Relaxed surfaces of NiCu4Mg4O9 (C2/m)

Miller indices refer to the conventional cell with roughly a = 27.6 Å, b = 4.1 Å, c = 3.1 Å, beta = 92.5°. A slab's termination, or an adsorbate's site, needn't be the most stable one. Unless it was free, the lattice is the bulk crystal's, which may come from another functional.

A (80-1) slab (32 Cu, 32 Mg, 8 Ni and 72 O atoms), relaxed in r2SCAN:
144
Lattice="8.1478 0 0 -2.0317 18.0457 0 0 0 22.2244" pbc="T T F"
O -0.004 2.075 7.285
O 4.07 2.075 7.285
Cu -0.002 4.012 7.347
Cu 4.072 4.012 7.347
O 2.033 4.095 7.351
O 6.107 4.095 7.351
Mg 2.033 2.058 7.515
Mg 6.107 2.058 7.515
Cu 2.028 6.005 7.489
Cu 6.102 6.005 7.489
O 2.035 7.975 7.461
O 6.109 7.975 7.461
Cu 2.039 9.92 7.479
Cu 6.113 9.92 7.479
O 0.001 9.983 7.474
O 4.074 9.983 7.474
Mg 4.07 0.004 7.624
Mg 8.144 0.004 7.624
O 0.001 18.021 7.616
O 4.075 18.021 7.616
O -0.004 5.935 7.723
O 4.07 5.935 7.723
Ni -0.004 7.982 7.697
Ni 4.07 7.982 7.697
Cu -0.002 11.892 7.71
Cu 4.072 11.892 7.71
O 2.038 15.926 7.762
O 6.112 15.926 7.762
Mg 0.001 15.982 7.813
Mg 4.075 15.982 7.813
O 2.037 11.836 7.868
O 6.111 11.836 7.868
O 0 13.845 7.884
O 4.074 13.845 7.884
Mg 2.037 13.898 7.913
Mg 6.111 13.898 7.913
O 2.032 2.117 9.635
O 6.106 2.117 9.635
O -0.004 0.112 9.681
O 4.07 0.112 9.681
O -0.002 7.972 9.712
O 4.072 7.972 9.712
Mg 2.033 0.084 9.835
Mg 6.106 0.084 9.835
Cu -0.004 2.056 9.778
Cu 4.07 2.056 9.778
Cu 2.025 4.025 9.902
Cu 6.099 4.025 9.902
Ni 0 5.935 9.906
Ni 4.074 5.935 9.906
O 2.037 5.967 9.904
O 6.111 5.967 9.904
Cu 2.042 7.896 9.922
Cu 6.116 7.896 9.922
O 0.001 16.033 9.914
O 4.075 16.033 9.914
Mg 2.038 16.061 9.918
Mg 6.112 16.061 9.918
Cu -0.001 9.878 10.047
Cu 4.073 9.878 10.047
Mg 0.001 13.927 10.043
O 2.038 13.913 10.025
Mg 4.075 13.927 10.043
O 6.111 13.913 10.025
Mg 2.037 11.824 10.065
Mg 6.111 11.824 10.065
O -0.006 3.927 10.201
O 4.068 3.927 10.201
O 0 11.822 10.237
O 4.074 11.822 10.237
O 2.037 9.794 10.261
O 6.111 9.794 10.261
O 2.033 0.11 11.964
O 6.107 0.11 11.964
O 0.003 5.977 12.024
O 4.077 5.977 12.024
O 2.038 16.128 11.987
O 6.112 16.128 11.987
Cu -0.003 0.026 12.177
Cu 4.071 0.026 12.177
O 0.001 14.037 12.199
Mg 2.038 14.022 12.182
O 4.075 14.037 12.199
Mg 6.112 14.022 12.182
Mg 0.002 16.126 12.159
Mg 4.075 16.126 12.159
Cu 2.028 2.008 12.302
Cu 6.102 2.008 12.302
O 2.034 3.937 12.32
O 6.107 3.937 12.32
Ni -0.004 3.969 12.318
Ni 4.07 3.969 12.318
Cu 2.045 5.879 12.322
Cu 6.119 5.879 12.322
Mg 0.001 11.889 12.306
O 2.038 11.917 12.311
Mg 4.075 11.889 12.306
O 6.112 11.917 12.311
Cu 0.001 7.848 12.446
Cu 4.075 7.848 12.446
Mg 2.038 9.82 12.39
Mg 6.112 9.82 12.39
O -0.002 1.932 12.513
O 4.072 1.932 12.513
O 0.001 9.792 12.543
O 4.075 9.792 12.543
O 2.039 7.787 12.589
O 6.113 7.787 12.589
Mg 0.001 14.052 14.311
O 2.038 14.105 14.34
Mg 4.075 14.052 14.311
O 6.112 14.105 14.34
Mg 2.038 11.968 14.411
Mg 6.112 11.968 14.411
O 0.002 16.114 14.357
O 4.076 16.114 14.357
Ni 0 1.922 14.527
Ni 4.074 1.922 14.527
O 0.001 3.969 14.501
O 4.075 3.969 14.501
O 0.001 12.024 14.462
O 4.075 12.024 14.462
Cu 2.04 16.057 14.514
Cu 6.114 16.057 14.514
Mg 0.001 9.9 14.601
O 2.038 9.929 14.608
Mg 4.075 9.9 14.601
O 6.111 9.929 14.608
Cu 2.042 3.899 14.735
Cu 6.116 3.899 14.735
Mg 2.037 7.846 14.709
Mg 6.111 7.846 14.709
Cu -0.001 18.03 14.745
Cu 4.073 18.03 14.745
O 2.035 1.929 14.763
O 6.109 1.929 14.763
O 2.038 17.967 14.75
O 6.112 17.967 14.75
O 2.038 5.809 14.873
O 6.112 5.809 14.873
Cu -0.002 5.892 14.877
Cu 4.072 5.892 14.877
O 0 7.83 14.94
O 4.074 7.83 14.94

A (80-1) slab with OH added as an adsorbate (32 Cu, 1 H, 32 Mg, 8 Ni and 73 O atoms, net moment 1 μB), relaxed in r2SCAN with the first 72 atoms held:
146
Lattice="8.1478 0 0 -2.0317 18.0457 0 0 0 22.2244" pbc="T T F"
O -0.004 2.075 6.035
O 4.07 2.075 6.035
Cu -0.002 4.012 6.097
Cu 4.072 4.012 6.097
O 2.033 4.095 6.101
O 6.107 4.095 6.101
Cu 2.028 6.005 6.239
Cu 6.102 6.005 6.239
O 2.035 7.975 6.211
O 6.109 7.975 6.211
Cu 2.039 9.92 6.229
Cu 6.113 9.92 6.229
O 0.001 9.983 6.224
O 4.074 9.983 6.224
Mg 2.033 2.058 6.265
Mg 6.107 2.058 6.265
Mg 4.07 0.004 6.374
Mg 8.144 0.004 6.374
Ni -0.004 7.982 6.447
Ni 4.07 7.982 6.447
O 0.001 18.021 6.366
O 4.075 18.021 6.366
O -0.004 5.935 6.473
O 4.07 5.935 6.473
Cu -0.002 11.892 6.46
Cu 4.072 11.892 6.46
O 2.038 15.926 6.512
O 6.112 15.926 6.512
O 2.037 11.836 6.618
O 6.111 11.836 6.618
O 0 13.845 6.634
O 4.074 13.845 6.634
Mg 0.001 15.982 6.563
Mg 4.075 15.982 6.563
Mg 2.037 13.898 6.663
Mg 6.111 13.898 6.663
O -0.004 0.112 8.431
O 4.07 0.112 8.431
O 2.032 2.117 8.385
O 6.106 2.117 8.385
Cu -0.004 2.056 8.528
Cu 4.07 2.056 8.528
O -0.002 7.972 8.462
O 4.072 7.972 8.462
Mg 2.033 0.084 8.585
Mg 6.106 0.084 8.585
Cu 2.025 4.025 8.652
Cu 6.099 4.025 8.652
Ni 0 5.935 8.656
Ni 4.074 5.935 8.656
O 2.037 5.967 8.654
O 6.111 5.967 8.654
Cu 2.042 7.896 8.672
Cu 6.116 7.896 8.672
O 0.001 16.033 8.664
O 4.075 16.033 8.664
Mg 2.038 16.061 8.668
Mg 6.112 16.061 8.668
Cu -0.001 9.878 8.797
Cu 4.073 9.878 8.797
Mg 2.037 11.824 8.815
Mg 6.111 11.824 8.815
Mg 0.001 13.927 8.793
O 2.038 13.913 8.775
Mg 4.075 13.927 8.793
O 6.111 13.913 8.775
O -0.006 3.927 8.951
O 4.068 3.927 8.951
O 2.037 9.794 9.011
O 6.111 9.794 9.011
O 0 11.822 8.987
O 4.074 11.822 8.987
O 2.041 0.112 10.707
O 6.099 0.113 10.707
O 2.038 16.135 10.737
O 6.112 16.13 10.736
O 0.002 5.981 10.773
O 4.077 5.977 10.767
Cu -0.002 0.028 10.914
O 0.002 14.04 10.947
Mg 2.038 14.024 10.932
O 4.075 14.04 10.948
Mg 6.112 14.024 10.931
Mg 0.002 16.127 10.9
Mg 4.074 16.127 10.9
Cu 4.071 0.035 10.958
O 2.032 3.944 11.045
O 6.11 3.944 11.044
Cu 2.036 2.014 11.059
Cu 6.095 2.014 11.055
Ni -0.003 3.973 11.055
Ni 4.07 3.965 11.074
Cu 2.046 5.882 11.069
Cu 6.118 5.882 11.07
Mg 2.038 9.822 11.141
Mg 6.112 9.822 11.142
Mg 0.001 11.891 11.056
O 2.038 11.92 11.06
Mg 4.075 11.891 11.057
O 6.112 11.92 11.06
O -0.004 1.937 11.216
Cu 4.075 7.85 11.193
Cu 0.001 7.851 11.195
O 2.04 7.79 11.341
O 6.111 7.79 11.341
O 0.001 9.796 11.291
O 4.075 9.795 11.292
O 4.073 1.925 11.436
Mg 0.001 14.056 13.06
O 2.038 14.108 13.091
Mg 4.075 14.056 13.06
O 6.112 14.112 13.091
O 0.006 16.119 13.101
O 4.072 16.12 13.101
Ni -0.001 1.932 13.226
O 0.001 3.968 13.234
O 4.076 3.989 13.182
O 0.001 12.027 13.211
Mg 2.038 11.97 13.162
O 4.075 12.027 13.211
Mg 6.112 11.97 13.162
Cu 2.041 16.062 13.259
Cu 6.115 16.065 13.256
O 2.031 1.936 13.376
O 6.111 1.935 13.384
Ni 4.072 1.966 13.395
Mg 0.001 9.901 13.351
O 2.038 9.931 13.358
Mg 4.075 9.901 13.351
O 6.112 9.931 13.358
Cu 2.046 3.903 13.481
Cu 6.114 3.903 13.483
Mg 2.038 7.847 13.459
Mg 6.111 7.848 13.46
Cu -0.002 18.042 13.458
O 2.038 17.985 13.475
Cu 4.073 18.042 13.459
O 6.112 17.981 13.462
O 2.038 5.81 13.62
O 6.111 5.811 13.621
Cu -0.002 5.893 13.622
Cu 4.072 5.895 13.629
O 0.001 7.83 13.685
O 4.075 7.832 13.69
O 4.071 2.148 15.186
H 4.087 1.247 15.534

A (80-1) slab (32 Cu, 32 Mg, 8 Ni and 72 O atoms), relaxed in HSE06+D4 with the first 72 atoms held:
144
Lattice="8.1478 0 0 -2.0317 18.0457 0 0 0 22.2244" pbc="T T F"
O -0.004 2.075 6.035
O 4.07 2.075 6.035
Cu -0.002 4.012 6.097
Cu 4.072 4.012 6.097
O 2.033 4.095 6.101
O 6.107 4.095 6.101
Cu 2.028 6.005 6.239
Cu 6.102 6.005 6.239
O 2.035 7.975 6.211
O 6.109 7.975 6.211
Cu 2.039 9.92 6.229
Cu 6.113 9.92 6.229
O 0.001 9.983 6.224
O 4.074 9.983 6.224
Mg 2.033 2.058 6.265
Mg 6.107 2.058 6.265
Mg 4.07 0.004 6.374
Mg 8.144 0.004 6.374
Ni -0.004 7.982 6.447
Ni 4.07 7.982 6.447
O 0.001 18.021 6.366
O 4.075 18.021 6.366
O -0.004 5.935 6.473
O 4.07 5.935 6.473
Cu -0.002 11.892 6.46
Cu 4.072 11.892 6.46
O 2.038 15.926 6.512
O 6.112 15.926 6.512
O 2.037 11.836 6.618
O 6.111 11.836 6.618
O 0 13.845 6.634
O 4.074 13.845 6.634
Mg 0.001 15.982 6.563
Mg 4.075 15.982 6.563
Mg 2.037 13.898 6.663
Mg 6.111 13.898 6.663
O -0.004 0.112 8.431
O 4.07 0.112 8.431
O 2.032 2.117 8.385
O 6.106 2.117 8.385
Cu -0.004 2.056 8.528
Cu 4.07 2.056 8.528
O -0.002 7.972 8.462
O 4.072 7.972 8.462
Mg 2.033 0.084 8.585
Mg 6.106 0.084 8.585
Cu 2.025 4.025 8.652
Cu 6.099 4.025 8.652
Ni 0 5.935 8.656
Ni 4.074 5.935 8.656
O 2.037 5.967 8.654
O 6.111 5.967 8.654
Cu 2.042 7.896 8.672
Cu 6.116 7.896 8.672
O 0.001 16.033 8.664
O 4.075 16.033 8.664
Mg 2.038 16.061 8.668
Mg 6.112 16.061 8.668
Cu -0.001 9.878 8.797
Cu 4.073 9.878 8.797
Mg 2.037 11.824 8.815
Mg 6.111 11.824 8.815
Mg 0.001 13.927 8.793
O 2.038 13.913 8.775
Mg 4.075 13.927 8.793
O 6.111 13.913 8.775
O -0.006 3.927 8.951
O 4.068 3.927 8.951
O 2.037 9.794 9.011
O 6.111 9.794 9.011
O 0 11.822 8.987
O 4.074 11.822 8.987
O 2.032 0.105 10.692
O 6.106 0.105 10.692
O 2.038 16.126 10.723
O 6.112 16.126 10.723
O 0 5.993 10.79
O 4.074 5.993 10.79
Cu 4.07 0.021 10.895
Cu 8.144 0.021 10.895
O 0.001 14.036 10.916
Mg 2.038 14.02 10.901
O 4.075 14.036 10.916
Mg 6.111 14.02 10.901
Mg 0.001 16.118 10.865
Mg 4.075 16.118 10.865
Cu 2.029 2.011 11.006
Cu 6.103 2.011 11.006
O 2.034 3.94 11.044
O 6.108 3.94 11.044
Ni -0.003 3.974 11.045
Ni 4.071 3.974 11.045
Cu 2.042 5.892 11.026
Cu 6.116 5.892 11.026
Mg 0.001 11.895 11.03
O 2.037 11.926 11.027
Mg 4.074 11.895 11.03
O 6.111 11.926 11.027
Mg 2.037 9.837 11.111
Mg 6.111 9.837 11.111
O -0.003 1.923 11.192
O 4.071 1.923 11.192
Cu 0.001 7.866 11.151
Cu 4.075 7.866 11.151
O 0.001 9.807 11.236
O 4.074 9.807 11.236
O 2.038 7.809 11.274
O 6.112 7.809 11.274
Mg 0.001 14.05 13.003
O 2.038 14.102 13.048
Mg 4.075 14.05 13.003
O 6.111 14.102 13.048
O 0 16.107 13.041
O 4.074 16.107 13.041
Mg 2.037 11.975 13.11
Mg 6.111 11.975 13.11
Ni -0.003 1.939 13.224
Ni 4.071 1.939 13.224
O -0.001 3.981 13.222
O 4.073 3.981 13.222
O 0 12.026 13.166
O 4.074 12.026 13.166
Cu 2.038 16.052 13.192
Cu 6.112 16.052 13.192
Mg 0 9.907 13.286
O 2.037 9.94 13.299
Mg 4.074 9.907 13.286
O 6.111 9.94 13.299
O 2.034 1.932 13.44
O 6.108 1.932 13.44
Cu 2.039 3.918 13.405
Cu 6.113 3.918 13.405
Mg 2.037 7.862 13.378
Mg 6.111 7.862 13.378
Cu -0.002 18.033 13.395
O 2.038 17.961 13.399
Cu 4.072 18.033 13.395
O 6.112 17.961 13.399
O 2.038 5.835 13.546
O 6.112 5.835 13.546
Cu -0.001 5.91 13.548
Cu 4.073 5.91 13.548
O 0 7.85 13.596
O 4.074 7.85 13.596

A (80-1) slab with OH added as an adsorbate (32 Cu, 1 H, 32 Mg, 8 Ni and 73 O atoms, net moment 1 μB), relaxed in HSE06+D4 with the first 72 atoms held:
146
Lattice="8.1478 0 0 -2.0317 18.0457 0 0 0 22.2244" pbc="T T F"
O -0.004 2.075 6.035
O 4.07 2.075 6.035
Cu -0.002 4.012 6.097
Cu 4.072 4.012 6.097
O 2.033 4.095 6.101
O 6.107 4.095 6.101
Cu 2.028 6.005 6.239
Cu 6.102 6.005 6.239
O 2.035 7.975 6.211
O 6.109 7.975 6.211
Cu 2.039 9.92 6.229
Cu 6.113 9.92 6.229
O 0.001 9.983 6.224
O 4.074 9.983 6.224
Mg 2.033 2.058 6.265
Mg 6.107 2.058 6.265
Mg 4.07 0.004 6.374
Mg 8.144 0.004 6.374
Ni -0.004 7.982 6.447
Ni 4.07 7.982 6.447
O 0.001 18.021 6.366
O 4.075 18.021 6.366
O -0.004 5.935 6.473
O 4.07 5.935 6.473
Cu -0.002 11.892 6.46
Cu 4.072 11.892 6.46
O 2.038 15.926 6.512
O 6.112 15.926 6.512
O 2.037 11.836 6.618
O 6.111 11.836 6.618
O 0 13.845 6.634
O 4.074 13.845 6.634
Mg 0.001 15.982 6.563
Mg 4.075 15.982 6.563
Mg 2.037 13.898 6.663
Mg 6.111 13.898 6.663
O -0.004 0.112 8.431
O 4.07 0.112 8.431
O 2.032 2.117 8.385
O 6.106 2.117 8.385
Cu -0.004 2.056 8.528
Cu 4.07 2.056 8.528
O -0.002 7.972 8.462
O 4.072 7.972 8.462
Mg 2.033 0.084 8.585
Mg 6.106 0.084 8.585
Cu 2.025 4.025 8.652
Cu 6.099 4.025 8.652
Ni 0 5.935 8.656
Ni 4.074 5.935 8.656
O 2.037 5.967 8.654
O 6.111 5.967 8.654
Cu 2.042 7.896 8.672
Cu 6.116 7.896 8.672
O 0.001 16.033 8.664
O 4.075 16.033 8.664
Mg 2.038 16.061 8.668
Mg 6.112 16.061 8.668
Cu -0.001 9.878 8.797
Cu 4.073 9.878 8.797
Mg 2.037 11.824 8.815
Mg 6.111 11.824 8.815
Mg 0.001 13.927 8.793
O 2.038 13.913 8.775
Mg 4.075 13.927 8.793
O 6.111 13.913 8.775
O -0.006 3.927 8.951
O 4.068 3.927 8.951
O 2.037 9.794 9.011
O 6.111 9.794 9.011
O 0 11.822 8.987
O 4.074 11.822 8.987
O 2.043 0.106 10.688
O 6.095 0.107 10.688
O 2.038 16.13 10.723
O 6.112 16.128 10.722
O 0 5.995 10.789
O 4.075 5.994 10.781
Cu 4.07 0.028 10.93
Cu 8.144 0.024 10.882
O 0.001 14.038 10.916
Mg 2.038 14.019 10.901
O 4.075 14.038 10.916
Mg 6.112 14.019 10.901
Mg 0.002 16.119 10.86
Mg 4.073 16.119 10.86
Cu 2.034 2.015 11.022
Cu 6.1 2.016 11.022
O 2.032 3.945 11.025
O 6.11 3.945 11.024
Ni -0.003 3.976 11.035
Cu 2.043 5.891 11.025
Cu 6.115 5.892 11.026
Mg 0.001 11.894 11.031
O 2.038 11.926 11.029
Mg 4.075 11.893 11.031
O 6.111 11.926 11.029
Ni 4.07 3.973 11.052
Mg 2.038 9.834 11.114
Mg 6.111 9.835 11.114
O -0.003 1.923 11.156
Cu 0.001 7.865 11.154
Cu 4.075 7.864 11.152
O 0.001 9.807 11.238
O 4.075 9.807 11.239
O 2.039 7.807 11.278
O 6.112 7.808 11.278
O 4.072 1.917 11.379
Mg 0.001 14.05 13.005
Mg 4.075 14.049 13.006
O 6.112 14.106 13.05
O 0.005 16.109 13.044
O 4.07 16.109 13.044
Mg 2.038 11.972 13.113
Mg 6.112 11.973 13.113
O 2.038 14.102 13.05
Ni -0.002 1.942 13.183
O 0 3.972 13.215
O 4.074 3.989 13.155
O 0 12.028 13.167
O 4.075 12.028 13.168
Cu 2.039 16.049 13.193
Cu 6.113 16.054 13.189
O 2.042 1.931 13.32
O 6.101 1.93 13.323
Ni 4.071 1.964 13.333
Mg 0.001 9.904 13.289
O 2.037 9.939 13.302
Mg 4.075 9.905 13.29
O 6.112 9.939 13.302
Cu 2.044 3.916 13.402
Cu 6.109 3.916 13.403
Mg 2.038 7.858 13.383
Mg 6.111 7.858 13.383
Cu -0.003 18.038 13.367
O 2.038 17.973 13.388
Cu 4.074 18.037 13.367
O 6.112 17.968 13.371
O 2.039 5.83 13.55
O 6.112 5.83 13.55
Cu -0.001 5.903 13.552
Cu 4.073 5.907 13.556
O 0.001 7.844 13.596
O 4.075 7.847 13.6
O 4.071 2.117 15.113
H 4.075 1.212 15.438
